Relaxed surfaces of SiTiPt2 (P63/mmc)

Miller indices refer to the conventional cell with roughly a = 4.1 Å, c = 8.0 Å. A slab's termination, or an adsorbate's site, needn't be the most stable one. Unless it was free, the lattice is the bulk crystal's, which may come from another functional.

A (10-12) slab (12 Pt, 6 Si and 6 Ti atoms), relaxed in r2SCAN with the first 8 atoms held:
24
Lattice="4.1264 0 0 0 11.0099 0 0 0 21.9689" pbc="T T F"
Pt 0 0.647 10.109
Pt 2.063 9.774 10.068
Pt 0 5.378 11.015
Ti 2.063 7.19 10.995
Si 2.063 4.05 11.448
Si 0 9.555 11.448
Ti 2.063 0.911 11.901
Pt 0 2.723 11.88
Pt 0 0.604 7.277
Pt 2.063 2.719 7.659
Si 2.063 0.54 8.396
Ti 0 9.326 8.438
Pt 2.063 7.604 8.459
Si 0 6.34 8.701
Ti 0 3.177 9.176
Pt 2.063 4.937 9.158
Pt 0 7.41 12.876
Pt 2.063 9.206 12.869
Pt 2.063 3.267 13.729
Ti 0 4.85 13.701
Si 2.063 6.849 13.953
Ti 0 10.061 14.129
Si 0 1.906 14.245
Pt 2.063 0.587 14.394

A (10-12) slab (12 Pt, 6 Si and 6 Ti atoms), relaxed in r2SCAN with the first 12 atoms held:
24
Lattice="4.1264 0 0 0 11.0099 0 0 0 21.9689" pbc="T T F"
Pt 0 0.604 6.027
Pt 2.063 2.719 6.409
Si 2.063 0.54 7.146
Pt 2.063 7.604 7.209
Ti 0 9.326 7.188
Si 0 6.34 7.451
Ti 0 3.177 7.926
Pt 2.063 4.937 7.908
Pt 2.063 9.774 8.818
Pt 0 0.647 8.859
Ti 2.063 7.19 9.745
Pt 0 5.378 9.765
Si 2.063 4.054 10.176
Si 0 9.641 10.322
Ti 2.063 0.849 10.582
Pt 0 2.728 10.575
Pt 0 7.372 11.635
Pt 2.063 9.152 11.676
Ti 0 4.822 12.437
Pt 2.063 3.262 12.45
Si 2.063 6.82 12.703
Ti 0 10.093 12.88
Si 0 1.912 12.951
Pt 2.063 0.605 13.109

A (10-12) slab (12 Pt, 6 Si and 6 Ti atoms), relaxed in r2SCAN with the first 14 atoms held:
24
Lattice="4.1264 0 0 0 11.0099 0 0 0 21.9689" pbc="T T F"
Pt 2.063 0.587 6.324
Si 0 1.906 6.474
Ti 0 10.061 6.59
Si 2.063 6.849 6.766
Pt 2.063 3.267 6.99
Ti 0 4.85 7.018
Pt 0 7.41 7.843
Pt 2.063 9.206 7.85
Ti 2.063 0.911 8.818
Pt 0 2.723 8.838
Si 2.063 4.05 9.271
Si 0 9.555 9.271
Pt 0 5.378 9.704
Ti 2.063 7.19 9.724
Pt 0 0.647 10.55
Pt 2.063 9.802 10.623
Ti 0 3.181 11.536
Pt 2.063 4.949 11.561
Si 0 6.351 12.012
Pt 2.063 7.625 12.246
Si 2.063 0.535 12.315
Ti 0 9.337 12.26
Pt 2.063 2.719 13.043
Pt 0 0.617 13.417

A (10-12) slab with F added as an adsorbate (1 F, 24 Pt, 12 Si and 12 Ti atoms), relaxed in r2SCAN with the first 24 atoms held:
49
Lattice="8.2529 0 0 0 11.0099 0 0 0 21.9689" pbc="T T F"
Pt 0 0.604 6.027
Pt 4.126 0.604 6.027
Pt 2.063 2.719 6.409
Pt 6.19 2.719 6.409
Si 2.063 0.54 7.146
Si 6.19 0.54 7.146
Pt 2.063 7.604 7.209
Pt 6.19 7.604 7.209
Ti 0 9.326 7.188
Ti 4.126 9.326 7.188
Si 0 6.34 7.451
Si 4.126 6.34 7.451
Ti 0 3.177 7.926
Ti 4.126 3.177 7.926
Pt 2.063 4.937 7.908
Pt 6.19 4.937 7.908
Pt 2.063 9.774 8.818
Pt 6.19 9.774 8.818
Pt 0 0.647 8.859
Pt 4.126 0.647 8.859
Ti 2.063 7.19 9.745
Ti 6.19 7.19 9.745
Pt 0 5.378 9.765
Pt 4.126 5.378 9.765
Si 2.067 4.012 10.137
Si 6.206 4.048 10.177
Si 8.241 9.461 10.238
Si 4.178 9.579 10.313
Ti 6.116 0.796 10.616
Ti 2.076 0.937 10.553
Pt 0.055 2.732 10.603
Pt 4.114 2.745 10.597
Pt 1.987 9.454 11.598
Pt 0.261 7.342 11.723
Pt 3.946 7.467 11.705
Pt 6.343 9.064 11.733
Pt 6.225 2.948 12.449
Ti 4.569 4.893 12.37
Ti 7.874 4.875 12.384
Pt 2.082 3.639 12.52
Si 2.129 6.096 12.509
Si 6.211 6.832 12.59
Ti 4.172 10.029 12.844
Si 4.168 1.861 12.925
Si 0.078 1.913 12.97
Pt 6.352 0.375 13.102
Pt 2.109 0.751 13.091
Ti 0.118 9.78 13.31
F 0.274 9.246 14.983

A (10-12) slab (24 Pt, 12 Si and 12 Ti atoms), relaxed in r2SCAN with the first 24 atoms held:
48
Lattice="8.2529 0 0 0 11.0099 0 0 0 21.9689" pbc="T T F"
Pt 0 0.604 6.027
Pt 4.126 0.604 6.027
Pt 2.063 2.719 6.409
Pt 6.19 2.719 6.409
Si 2.063 0.54 7.146
Si 6.19 0.54 7.146
Pt 2.063 7.604 7.209
Pt 6.19 7.604 7.209
Ti 0 9.326 7.188
Ti 4.126 9.326 7.188
Si 0 6.34 7.451
Si 4.126 6.34 7.451
Ti 0 3.177 7.926
Ti 4.126 3.177 7.926
Pt 2.063 4.937 7.908
Pt 6.19 4.937 7.908
Pt 2.063 9.774 8.818
Pt 6.19 9.774 8.818
Pt 0 0.647 8.859
Pt 4.126 0.647 8.859
Ti 2.063 7.19 9.745
Ti 6.19 7.19 9.745
Pt 0 5.378 9.765
Pt 4.126 5.378 9.765
Si 2.068 4.012 10.138
Si 6.205 4.046 10.172
Si 8.227 9.436 10.221
Si 4.188 9.569 10.301
Ti 2.077 0.949 10.546
Ti 6.132 0.801 10.598
Pt 0.056 2.726 10.603
Pt 4.11 2.738 10.598
Pt 2.005 9.451 11.581
Pt 3.944 7.463 11.722
Pt 6.322 9.051 11.746
Pt 0.271 7.345 11.778
Pt 6.222 2.943 12.437
Ti 4.578 4.893 12.358
Ti 7.867 4.871 12.376
Pt 2.082 3.626 12.521
Si 2.133 6.079 12.511
Si 6.208 6.821 12.603
Ti 4.155 10.035 12.843
Si 0.068 1.888 12.978
Si 4.156 1.872 12.958
Pt 6.299 0.386 13.116
Pt 2.107 0.736 13.12
Ti 0.095 9.891 13.083
